Relaxed structures: amorphous SiO2/HfO2 with an oxide layer of 50% Sc and 50% Ti

Each slab has the added oxide between SiO2 below and HfO2 above. Learned potentials melted, quenched and relaxed it. DFT then relaxed only its middle, for up to 12 steps.

A slab (Hf24O110Sc4Si24Ti4), relaxed in r2SCAN:
166
Lattice="10.5 0 0 0 10.5 0 0 0 29" pbc="T T F"
O 3.78 10.468 5.328
O 1.109 0.936 5.406
O 9.047 0.356 5.617
O 6.567 9.819 5.587
O 8.426 7.992 5.745
Si 2.573 0.771 6.087
Si 8.095 9.594 6.119
Si 10.237 1.318 6.241
O 6.473 6.124 6.243
O 10.096 2.97 6.252
Si 5.128 10.182 6.252
O 3.135 2.263 6.426
O 8.878 5.301 6.49
Si 7.968 6.648 6.601
O 5.051 3.951 6.771
O 5.435 1.147 6.934
O 4.681 8.892 7.137
Si 4.541 2.48 7.222
Si 9.962 4.317 7.214
Si 5.628 5.337 7.394
O 0.673 5.413 7.493
O 2.347 10.496 7.523
O 8.275 9.634 7.731
O 10.433 0.871 7.796
O 2.32 7.533 7.912
O 4.578 6.407 8.002
O 7.896 7.128 8.17
Si 3.906 7.888 8.151
Si 0.96 6.769 8.387
O 10.276 7.886 8.375
Si 1.273 0.52 8.627
O 6.603 4.826 8.593
O 9.624 3.639 8.661
Si 8.754 8.41 8.683
O 4.354 2.448 8.828
O 1.838 1.906 9.29
O 4.247 8.513 9.601
O 2.829 4.344 9.724
Si 3.113 2.757 9.823
O 1.255 6.359 9.943
O 1.098 10.019 9.901
Si 6.734 5.298 10.124
Si 9.225 3.7 10.239
O 8.384 8.838 10.155
O 6.241 6.83 10.296
O 8.281 4.999 10.474
Si 2.449 5.561 10.711
Si 4.86 7.561 10.746
O 8.553 2.317 10.854
O 3.719 6.481 11.053
O 0.008 3.895 11.185
O 5.829 4.48 11.192
O 3.451 2.43 11.36
Si 0.89 10.067 11.536
Si 8.703 8.95 11.707
O 0.07 0.949 11.854
O 10.303 8.872 11.903
O 5.294 8.421 12.041
Si 9.029 1.376 12.101
O 2.015 5.037 12.185
O 8.168 10.428 12.203
Si 0.455 4.736 12.496
O 7.895 7.765 12.5
O 2.182 9.905 12.47
O 10.199 6.168 12.568
Si 5.916 4.634 12.816
Si 3.803 2.459 12.94
Si 6.32 7.752 13.11
O 4.487 1.03 13.311
O 7.35 4.079 13.261
O 5.891 6.203 13.299
O 4.659 3.769 13.372
O 8.742 1.858 13.629
O 2.44 2.167 13.846
O 0.19 3.963 13.888
Ti 2.918 0.268 14.026
Ti 9.564 7.017 14.039
O 6.398 8.73 14.37
O 9.169 8.814 14.486
Sc 7.88 0.002 14.592
Ti 8.559 3.665 14.56
O 1.145 0.343 14.897
O 8.92 5.616 14.965
O 0.513 7.209 15.18
Ti 0.997 2.281 15.513
O 3.597 10.314 15.664
Hf 0.169 9.287 15.83
O 7.507 3.343 15.905
O 2.086 3.678 15.94
Sc 0.464 5.184 15.933
O 9.312 0.287 15.993
O 4.036 7.472 16.022
Sc 5.222 9.042 16.035
O 6.743 0.243 16.142
O 10.02 3.288 16.103
O 1.28 1.573 17.253
O 1.643 8.988 17.346
O 1.734 5.636 17.488
O 9.663 5.486 17.597
O 6.879 8.642 17.585
O 9.538 8.797 17.571
O 3.99 1.976 17.691
Hf 8.288 3.829 17.744
O 4.239 5.334 17.729
O 7.074 5.504 17.726
Hf 3.149 7.194 17.724
Hf 8.117 10.479 17.664
Hf 2.96 3.789 17.826
Hf 2.888 0.197 17.896
O 4.228 9.117 17.901
O 8.869 1.865 18.048
Sc 8.148 7.115 18.137
O 6.665 3.426 18.981
O 6.594 0.287 19.067
Hf 0.087 1.865 19.138
O 1.42 3.602 19.098
Hf 5.649 5.387 19.182
Hf 0.417 5.513 19.216
Hf 0.365 8.897 19.209
O 1.437 0.193 19.333
Hf 5.359 1.908 19.25
Hf 5.678 8.853 19.282
O 1.543 7.258 19.368
O 4.268 7.158 19.539
O 9.422 0.022 19.615
O 9.468 3.773 19.609
O 6.764 7.141 19.631
O 4.075 0.269 19.695
O 4.179 3.682 19.682
O 9.517 7.157 19.672
O 0.086 1.92 21.307
O 5.339 1.92 21.313
O 0.089 5.416 21.305
O 5.338 5.421 21.313
O 0.088 8.917 21.307
O 5.341 8.917 21.311
O 2.813 1.922 21.509
O 8.059 1.921 21.501
O 2.811 5.423 21.507
O 8.061 5.423 21.5
O 2.811 8.924 21.509
O 8.063 8.921 21.501
Hf 3.927 0.173 21.8
Hf 9.176 0.173 21.789
Hf 3.927 3.674 21.798
Hf 9.175 3.672 21.787
Hf 3.925 7.175 21.799
Hf 9.177 7.172 21.788
Hf 1.34 1.921 22.893
Hf 6.593 1.919 22.895
Hf 1.339 5.42 22.893
Hf 6.594 5.422 22.894
Hf 1.338 8.921 22.895
Hf 6.595 8.918 22.895
O 0.047 0.171 23.262
O 2.486 0.172 23.324
O 5.301 0.171 23.27
O 7.742 0.17 23.316
O 0.046 3.672 23.261
O 2.487 3.672 23.321
O 5.299 3.674 23.27
O 7.74 3.672 23.313
O 0.045 7.172 23.262
O 2.485 7.172 23.322
O 5.299 7.176 23.269
O 7.742 7.17 23.318

A slab (Hf24O110Sc4Si24Ti4), relaxed in r2SCAN:
166
Lattice="10.5 0 0 0 10.5 0 0 0 29" pbc="T T F"
O 0.8 4.905 5.319
O 2.121 7.28 5.303
O 3.674 9.359 5.609
O 4.831 1.484 5.713
O 0.813 2.128 5.665
O 10.127 7.461 5.675
O 3.021 3.514 5.78
Si 0.868 6.426 5.887
O 6.137 9.443 5.944
Si 1.425 3.586 6.068
O 0.05 10.174 6.078
Si 4.831 10.38 6.187
Si 3.241 7.932 6.275
Si 4.372 2.923 6.469
O 5.405 4.219 6.453
O 4.287 6.705 6.46
Si 9.913 8.779 6.628
O 6.742 6.724 6.696
Si 0.687 0.964 6.815
Si 6.857 8.357 6.94
O 8.355 8.876 6.858
Si 5.452 5.758 7.067
O 1.055 6.288 7.506
O 2.126 0.716 7.557
O 1.073 3.748 7.643
O 2.691 8.242 7.793
O 4.603 10.493 7.779
O 10.264 1.556 8.038
O 4.023 2.496 8.012
O 0.096 8.623 8.09
Si 3.498 0.993 8.41
Si 1.317 7.613 8.396
O 6.269 8.581 8.426
O 5.309 5.519 8.673
Si 0.381 2.865 8.798
O 9.729 3.617 9.605
O 1.596 2.426 9.759
O 3.614 0.575 9.995
O 1.434 7.454 9.982
Si 6.542 8.536 10.009
Si 5.057 5.874 10.216
O 3.487 6.08 10.44
O 8.107 8.521 10.394
O 5.858 7.208 10.637
O 5.914 9.857 10.738
Si 4.867 0.541 11.02
O 5.53 2.024 10.956
O 5.468 4.631 11.179
Si 2.329 6.892 11.186
O 9.147 6.207 11.32
Si 1.702 2.522 11.374
Sc 9.42 4.226 11.424
Si 9.006 7.764 11.536
O 3.19 3.174 11.559
Si 4.778 3.274 11.688
O 10.383 8.628 11.729
O 1.6 0.966 11.849
O 0.576 3.387 12.088
O 1.469 5.897 12.121
O 2.994 7.992 12.222
Ti 0.455 10.217 12.482
O 4.557 0.406 12.675
O 8.081 3.353 12.661
O 9.398 0.446 12.921
O 8.204 8.027 12.992
O 4.965 3.064 13.324
Si 1.25 5.66 13.707
Sc 7.948 9.977 13.7
O 4.681 6.603 13.782
Si 3.395 7.56 13.757
O 1.337 9.823 14.015
Ti 4.955 1.439 14.086
Si 7.693 2.922 14.122
O 6.908 1.39 14.185
O 10.211 5.717 14.159
O 2.01 4.341 14.28
O 2.078 6.882 14.438
Sc 8.924 7.079 14.681
O 2.994 1.818 14.775
O 3.676 8.854 14.773
O 6.781 3.961 14.938
O 6.511 9.04 14.933
O 9.027 2.731 15.108
Sc 5.609 5.507 15.115
O 9.172 9.144 15.124
Hf 2.45 10.411 15.446
Ti 2.622 3.417 15.664
O 4.671 0.426 15.86
O 7.584 6.339 15.994
Ti 5.225 8.954 15.998
O 4.024 4.62 16.125
O 0.863 3.195 16.388
Si 10.115 9.06 16.409
Si 9.785 3.012 16.46
O 10.425 7.438 16.525
O 4.978 7.152 16.575
O 0.825 10.072 16.574
O 3.049 2.326 17.471
O 9.437 4.378 17.475
O 3.133 9.772 17.52
O 9.253 1.906 17.577
O 9.139 9.5 17.707
O 6.019 4.54 17.789
O 6.056 9.721 17.768
O 6.198 1.803 17.869
Hf 7.694 5.712 17.865
Hf 4.371 0.889 17.978
O 2.364 5.123 18.015
Hf 4.338 5.792 17.951
Hf 0.503 5.955 18
Hf 7.769 0.597 18.246
O 9.199 6.747 18.812
O 6.453 6.877 18.859
O 1.067 7.57 18.984
O 3.951 7.53 19.132
Hf 2.519 3.317 19.247
Hf 2.504 8.965 19.265
Hf 9.594 3.142 19.424
Hf 6.059 3.255 19.386
Hf 5.769 8.568 19.411
Hf 9.699 8.583 19.438
O 0.856 2.275 19.474
O 4.271 2.176 19.615
O 7.875 1.913 19.746
O 7.806 4.506 19.745
O 0.509 4.785 19.745
O 4.335 4.691 19.773
O 7.761 9.662 19.807
O 4.258 10.049 19.82
O 0.726 9.881 19.863
O 2.505 3.502 21.467
O 6.002 3.504 21.468
O 9.504 3.499 21.471
O 9.504 8.748 21.481
O 2.505 8.751 21.483
O 6.003 8.752 21.483
O 2.505 0.777 21.67
O 6.008 0.777 21.672
O 9.505 0.771 21.675
O 2.504 6.029 21.667
O 6.01 6.029 21.672
O 9.507 6.027 21.668
Hf 0.755 4.914 21.953
Hf 4.256 4.917 21.953
Hf 7.757 4.914 21.956
Hf 0.756 10.162 21.966
Hf 4.255 10.164 21.966
Hf 7.754 10.162 21.968
Hf 9.506 2.248 23.054
Hf 2.506 2.253 23.052
Hf 6.006 2.252 23.053
Hf 2.506 7.495 23.062
Hf 6.007 7.497 23.064
Hf 9.507 7.495 23.062
O 0.758 3.543 23.423
O 4.252 3.545 23.423
O 7.751 3.541 23.425
O 0.756 8.79 23.438
O 4.254 8.79 23.438
O 7.751 8.789 23.439
O 0.756 1.104 23.484
O 4.256 1.105 23.483
O 7.756 1.103 23.488
O 0.755 6.348 23.483
O 4.255 6.35 23.482
O 7.761 6.348 23.486

A slab (Hf24O110Sc4Si24Ti4), relaxed in r2SCAN:
166
Lattice="10.5 0 0 0 10.5 0 0 0 29" pbc="T T F"
O 8.537 1.519 5.333
O 7.318 6.586 5.435
O 7.627 9.33 5.369
O 8.149 4.062 5.608
O 9.685 7.836 5.565
O 0.241 3.421 5.676
O 1.026 5.926 5.839
Si 9.214 2.897 5.992
O 5.529 4.662 5.98
Si 8.112 7.9 5.999
Si 7.677 0.293 6.064
O 2.837 4.144 6.227
Si 7.079 5.138 6.169
Si 0.442 7.311 6.418
O 6.146 0.677 6.497
Si 1.261 4.443 6.477
O 1.574 8.473 6.684
Si 4.309 4.074 6.905
O 4.557 2.524 7.218
O 8.451 0.153 7.481
O 9.367 2.627 7.59
O 7.882 7.853 7.62
Si 5.653 1.527 7.816
O 7.405 5.312 7.761
O 10.353 6.924 7.869
O 3.285 7.091 7.981
O 0.984 4.418 8.097
Si 2.449 8.462 8.067
O 4.376 4.827 8.34
Si 8.473 1.536 8.35
O 7.002 2.208 8.42
O 3.362 9.729 8.415
Si 7.291 6.694 8.609
O 5.745 7.101 8.758
Si 4.351 6.326 8.916
O 5.129 0.754 9.098
Si 0.306 7.261 9.425
O 1.493 8.325 9.363
Si 0.362 4.274 9.565
Si 3.869 0.023 9.748
O 8.984 1.006 9.78
O 9.345 4.141 10.005
O 7.807 6.518 10.08
O 0.628 5.833 10.178
O 2.803 1.126 10.296
O 1.236 3.184 10.335
O 4.079 6.145 10.507
O 9.861 7.882 10.589
O 3.789 3.533 10.907
Si 2.515 2.537 11.025
O 4.381 9.674 11.033
Sc 9.06 5.692 11.232
Si 8.39 0.771 11.255
O 6.772 0.769 11.356
Si 4.237 4.94 11.569
O 8.882 9.88 11.916
O 8.927 2.024 12.089
O 5.769 4.649 12.14
Si 9.598 8.463 12.106
Ti 5.443 0.03 12.316
O 2.172 2.459 12.623
O 3.295 5.335 12.814
O 8.784 7.255 12.817
O 0.472 8.659 12.946
O 4.386 1.271 13.038
O 9.271 4.791 13.107
Ti 9.067 3.018 13.531
Si 6.127 4.269 13.68
O 6.17 9.926 13.856
Ti 3.321 2.376 14.003
O 7.265 3.175 14.2
O 4.858 3.495 14.344
O 6.759 5.666 14.295
O 1.662 6.753 14.33
O 10.339 2.304 14.418
Si 2.86 5.651 14.355
Si 0.797 8.117 14.451
Hf 8.879 6.098 14.737
O 2.358 4.196 14.943
O 4.088 6.341 15.135
O 9.951 7.691 15.239
O 1.523 9.348 15.215
O 2.384 1.412 15.321
Si 6.176 10.13 15.49
O 9.834 4.626 15.761
O 7.561 0.494 15.917
Sc 0.867 3.101 15.875
O 5.112 0.825 15.982
Hf 5.879 6.513 15.996
O 5.974 8.575 15.962
Si 1.59 0.185 16.107
Sc 6.263 2.617 16.127
O 0.234 0.988 16.532
O 5.473 4.505 16.622
O 7.896 6.167 16.62
O 8.029 2.752 17.436
Hf 8.862 0.659 17.48
O 2.428 10.26 17.462
O 2.876 2.863 17.802
O 0.246 3.311 17.79
Hf 9.229 4.636 17.778
O 2.776 6.217 17.917
O 7.917 9.393 17.89
O 5.423 2.536 18.001
O 5.306 6.578 17.959
O 10.313 9.576 17.996
Hf 3.994 4.572 18.122
O 10.232 6.46 18.059
Hf 4.022 1.06 18.226
O 4.998 9.763 18.183
Sc 3.888 8.041 18.337
Ti 9.304 8.085 18.466
O 7.723 4.635 19.224
O 7.771 0.958 19.276
Hf 6.787 2.719 19.412
Hf 1.366 2.865 19.44
Hf 1.339 6.249 19.431
Hf 6.556 9.696 19.432
Hf 1.234 9.971 19.442
Hf 6.521 6.251 19.534
O 2.343 8.2 19.519
O 2.573 1.053 19.649
O 7.806 7.773 19.602
O 2.498 4.544 19.726
O 5.214 4.555 19.822
O 0.029 1.132 19.852
O 5.309 1.056 19.937
O 10.451 4.593 19.892
O 5.228 8.011 19.968
O 10.396 8.116 19.972
O 1.14 2.807 21.573
O 6.387 2.812 21.552
O 1.138 6.312 21.576
O 6.385 6.316 21.555
O 1.139 9.814 21.574
O 6.385 9.823 21.551
O 3.858 2.814 21.756
O 9.112 2.809 21.76
O 3.856 6.316 21.753
O 9.113 6.313 21.763
O 3.856 9.815 21.754
O 9.112 9.812 21.758
Hf 4.975 1.065 22.035
Hf 4.974 4.565 22.036
Hf 4.973 8.067 22.034
Hf 10.23 1.061 22.055
Hf 10.227 4.561 22.058
Hf 10.228 8.063 22.057
Hf 7.635 2.81 23.141
Hf 7.635 6.314 23.142
Hf 7.636 9.814 23.14
Hf 2.394 2.811 23.155
Hf 2.395 6.313 23.155
Hf 2.394 9.813 23.156
O 1.099 1.065 23.532
O 6.343 1.069 23.512
O 1.097 4.562 23.532
O 6.342 4.567 23.509
O 1.099 8.064 23.532
O 6.343 8.072 23.505
O 3.543 1.062 23.573
O 8.785 1.06 23.574
O 3.542 4.565 23.57
O 8.781 4.56 23.573
O 3.543 8.063 23.572
O 8.783 8.064 23.575

A slab (Hf24O110Sc4Si24Ti4), relaxed in r2SCAN:
166
Lattice="10.5 0 0 0 10.5 0 0 0 29" pbc="T T F"
O 0.289 7.352 5.362
O 8.168 8.371 5.36
O 7.539 0.433 5.52
O 5.524 9.154 5.492
O 8.546 5.795 5.569
O 2.95 8.216 5.566
O 7.878 3.098 5.896
Si 9.219 7.242 5.894
Si 7.068 9.426 5.962
O 3.415 0.221 6.222
Si 4.06 9.236 6.221
O 9.895 1.526 6.289
O 10.325 4.081 6.267
Si 1.636 7.568 6.288
Si 8.265 1.59 6.397
O 1.94 2.366 6.415
Si 8.732 4.411 6.388
Si 0.412 2.685 6.832
O 2.099 6.208 7.061
Si 2.875 1.327 7.266
O 9.375 7.399 7.512
O 1.203 8.597 7.478
O 7.112 9.356 7.594
O 4.313 8.902 7.772
O 4.19 2.051 7.912
O 8.316 4.594 7.932
O 7.849 1.303 7.976
O 9.588 9.929 8.226
Si 10.303 8.498 8.275
O 1.874 0.763 8.456
O 0.317 2.795 8.46
O 5.764 4.244 8.461
O 3.12 4.274 8.486
Si 2.657 5.803 8.535
Si 8.041 10.284 8.561
Si 4.426 3.384 8.814
O 3.954 6.67 8.991
Si 7.234 4.478 9.128
Si 4.322 8.206 9.215
Si 0.907 1.656 9.426
O 1.515 5.932 9.606
O 10.482 8.046 9.815
O 5.748 8.337 10.003
O 7.381 5.802 10.088
O 7.523 10.234 10.088
O 7.492 3.236 10.16
O 3.206 8.894 10.184
O 10.207 0.958 10.293
O 4.445 3.107 10.401
O 1.862 2.249 10.594
Si 0.572 6.74 10.618
O 9.906 5.634 10.847
Si 6.308 9.552 10.935
O 4.99 10.436 11.28
Si 8.409 5.872 11.369
Si 3.657 9.522 11.611
Si 9.692 0.931 11.83
Si 7.482 3.175 11.79
Si 2.128 1.62 12.042
Si 4.492 3.487 11.973
O 1.343 7.126 11.952
O 2.534 0.063 12.126
O 8.482 7.311 12.094
O 8.475 1.929 12.165
O 8.029 4.612 12.335
O 9.441 9.918 12.337
O 5.992 2.982 12.41
O 6.898 9.221 12.406
O 4.111 4.956 12.464
O 0.57 1.45 12.706
O 3.29 2.535 12.712
O 3.987 8.342 12.667
Si 8.39 8.74 12.85
Sc 2.661 6.286 13.124
O 1.734 4.735 13.887
Ti 4.751 8.111 14.436
O 8.604 8.604 14.419
Ti 0.632 0.588 14.586
O 6.002 6.833 14.744
Sc 3.119 3.442 14.939
O 3.206 7.249 14.997
O 1.886 1.731 15.121
O 8.849 5.859 15.059
O 0.612 7.064 15.11
O 1.691 9.66 15.078
O 9.509 0.689 15.167
O 4.527 1.913 15.19
O 9.869 3.26 15.185
Hf 0.271 4.962 15.305
O 4.78 9.564 15.345
Ti 9.293 7.572 15.772
Sc 3.328 0.357 15.969
Hf 6.998 5.632 15.966
O 7.282 3.594 16.143
O 4.684 4.43 16.065
Ti 1.784 8.062 16.199
O 1.911 4.232 16.353
Hf 8.861 2.183 16.483
Hf 5.536 2.644 16.742
O 7.981 7.205 16.991
O 10.461 8.551 16.98
O 7.025 1.223 17.167
O 10.393 5.668 17.371
O 3.563 1.613 17.485
O 2.708 9.334 17.48
O 2.422 6.856 17.628
O 9.877 0.756 17.702
Sc 4.111 5.668 17.65
O 6.101 5.858 17.76
O 9.732 3.271 18.055
Hf 1.292 4.313 18.239
O 6.283 9.175 18.562
O 3.344 4.243 18.748
O 5.516 2.557 18.812
Hf 10.024 9.504 18.765
Hf 6.443 0.563 19.023
Hf 6.676 7.305 19.09
Hf 2.828 8.221 19.136
Hf 9.822 6.517 19.18
Hf 3.556 2.185 19.338
O 1.481 2.618 19.286
O 4.521 7.124 19.253
O 8.637 8.206 19.305
Hf 10.147 1.845 19.382
O 0.844 8.072 19.431
O 8.355 0.459 19.739
O 8.093 5.719 19.741
O 0.851 0.193 19.782
O 4.496 0.347 19.803
O 0.919 5.433 19.819
O 2.87 1.602 21.4
O 6.366 1.599 21.399
O 9.869 1.597 21.398
O 2.862 6.85 21.394
O 6.369 6.847 21.396
O 9.871 6.847 21.396
O 2.867 4.324 21.59
O 6.369 4.322 21.59
O 9.869 4.319 21.586
O 2.869 9.575 21.591
O 6.368 9.572 21.588
O 9.869 9.571 21.587
Hf 1.119 0.192 21.881
Hf 4.619 0.192 21.883
Hf 8.119 0.189 21.881
Hf 1.117 5.441 21.878
Hf 4.618 5.439 21.878
Hf 8.12 5.438 21.879
Hf 2.868 2.856 22.983
Hf 6.368 2.854 22.982
Hf 9.869 2.855 22.981
Hf 2.867 8.104 22.979
Hf 6.368 8.104 22.978
Hf 9.869 8.104 22.979
O 4.614 6.814 23.346
O 8.12 6.813 23.349
O 1.119 1.564 23.354
O 4.619 1.565 23.355
O 8.118 1.563 23.35
O 1.116 4.006 23.408
O 4.618 4.006 23.408
O 8.12 4.005 23.409
O 1.118 6.813 23.352
O 1.117 9.255 23.408
O 4.619 9.254 23.408
O 8.117 9.254 23.407

A slab (Hf24O110Sc4Si24Ti4), relaxed in r2SCAN:
166
Lattice="10.5 0 0 0 10.5 0 0 0 29" pbc="T T F"
O 8.62 4.161 5.291
O 0.747 5.16 5.449
O 5.714 4.137 5.484
O 2.702 7.331 5.576
O 5.277 7.773 5.763
O 3.892 2.138 5.911
O 7.341 6.293 5.9
Si 7.195 4.681 5.962
Si 10.064 4.243 6.111
O 3.81 9.864 6.088
O 3.202 4.806 6.199
Si 2.022 5.938 6.166
Si 4.367 3.67 6.334
Si 3.845 8.242 6.331
O 0.061 2.708 6.46
O 7.486 8.92 6.549
Si 6.628 7.547 6.617
O 9.301 0.423 6.729
Si 3.911 0.792 6.869
Si 8.727 9.537 7.38
O 7.202 4.192 7.499
O 1.394 6.51 7.548
O 9.757 8.275 7.463
Si 9.943 1.676 7.584
O 9.688 4.899 7.562
O 2.667 0.768 7.88
O 5.21 1.019 7.865
O 4.679 3.568 7.923
O 3.847 7.892 7.935
O 6.277 7.185 8.184
Si 0.535 7.675 8.269
Si 8.517 4.153 8.419
O 8.979 2.593 8.536
O 1.433 8.998 8.513
O 0.371 0.977 8.716
O 8.257 10.079 8.831
Si 1.675 0.043 8.917
Si 5.148 2.332 8.852
Si 4.896 7.31 9.041
O 8.12 5.047 9.654
O 0.217 7.06 9.739
O 4.463 5.979 9.796
O 6.306 2.827 9.913
O 4.171 1.941 10.158
O 4.888 8.469 10.172
O 2.188 0.114 10.442
Si 8.264 10.354 10.422
O 2.096 5.329 10.647
O 8.462 1.396 10.841
Si 0.718 6.12 10.96
O 6.804 9.993 10.979
Si 3.661 5.458 11.112
Si 5.218 2.718 11.198
Si 8.456 5.215 11.197
O 10.056 5.073 11.305
O 9.342 9.474 11.296
O 4.444 4.103 11.515
Si 5.535 9.17 11.451
O 7.88 6.66 11.638
Si 2.856 10.409 11.877
O 7.795 4.009 12.041
O 4.497 10.291 12.067
O 10.454 2.594 12.249
O 0.82 6.948 12.347
O 2.469 8.94 12.379
Ti 8.708 2.167 12.455
O 3.675 6.29 12.479
O 5.727 2.18 12.633
O 5.913 8.142 12.624
O 2.534 1.098 12.937
Si 9.311 9.548 12.949
Si 7.277 7.328 13.005
Si 1.402 8.13 13.243
O 8.872 0.543 13.345
Ti 1.212 2.382 13.47
O 8.314 8.435 13.549
O 0.256 9.208 13.614
Sc 6.722 4.248 13.823
O 1.97 3.952 13.946
O 7.01 6.165 14.049
Sc 4.772 0.968 14.18
O 8.178 2.909 14.206
Sc 3.23 5.493 14.206
O 4.828 4.238 14.398
O 2.099 7.496 14.594
O 0.306 2.187 15.033
O 6.213 0.817 15.434
O 3.714 10.016 15.393
O 3.632 2.163 15.546
Hf 8.99 3.075 15.967
Ti 2.95 8.498 16.038
Sc 1.721 3.336 16.12
O 6.825 4.174 16.118
Ti 4.889 3.675 16.169
O 10.444 4.511 16.198
O 3.259 4.763 16.221
O 3.918 7.238 16.765
Hf 3.493 0.787 17.221
Hf 6.835 0.542 17.328
O 8.562 1.678 17.256
O 1.756 1.769 17.417
O 5.168 2.175 17.412
O 2.222 9.412 17.468
O 8.024 9.471 17.53
O 8.664 4.072 17.88
O 5.072 4.657 17.922
O 5.073 10.018 17.868
O 1.671 4.204 18.048
Hf 10.379 5.318 18.076
Hf 7.037 5.383 18.052
Hf 3.2 5.651 18.2
O 1.313 6.769 18.173
O 8.827 6.607 18.285
O 6.397 7.16 18.691
Hf 8.421 8.448 19.112
O 3.482 1.718 19.262
O 6.854 1.717 19.251
Hf 5.12 2.945 19.348
Hf 1.746 8.461 19.286
Hf 5.062 8.575 19.317
Hf 1.633 2.633 19.361
Hf 8.688 2.623 19.36
O 3.506 7.167 19.43
O 10.392 1.682 19.503
O 10.329 9.06 19.642
O 6.875 4.322 19.748
O 3.427 4.288 19.816
O 10.322 4.286 19.81
O 6.832 9.458 19.9
O 3.299 9.611 19.878
O 5.102 3.07 21.449
O 1.603 3.065 21.451
O 8.61 3.065 21.451
O 1.607 8.314 21.459
O 5.105 8.319 21.457
O 8.614 8.313 21.46
O 5.104 0.344 21.649
O 5.106 5.596 21.644
O 8.607 5.593 21.649
O 1.602 0.342 21.654
O 8.607 0.34 21.653
O 1.605 5.593 21.652
Hf 3.356 4.482 21.933
Hf 6.855 4.483 21.932
Hf 10.356 4.48 21.937
Hf 3.353 9.73 21.942
Hf 6.854 9.731 21.941
Hf 10.356 9.728 21.945
Hf 1.603 1.819 23.039
Hf 5.103 1.82 23.033
Hf 8.604 1.817 23.037
Hf 1.606 7.065 23.044
Hf 5.107 7.066 23.039
Hf 8.609 7.064 23.043
O 3.353 3.115 23.408
O 6.852 3.114 23.403
O 10.354 3.113 23.413
O 3.354 8.362 23.415
O 6.857 8.362 23.413
O 10.359 8.36 23.422
O 3.354 0.674 23.464
O 6.852 0.673 23.462
O 10.352 0.672 23.467
O 3.359 5.92 23.461
O 6.856 5.92 23.46
O 10.355 5.918 23.465
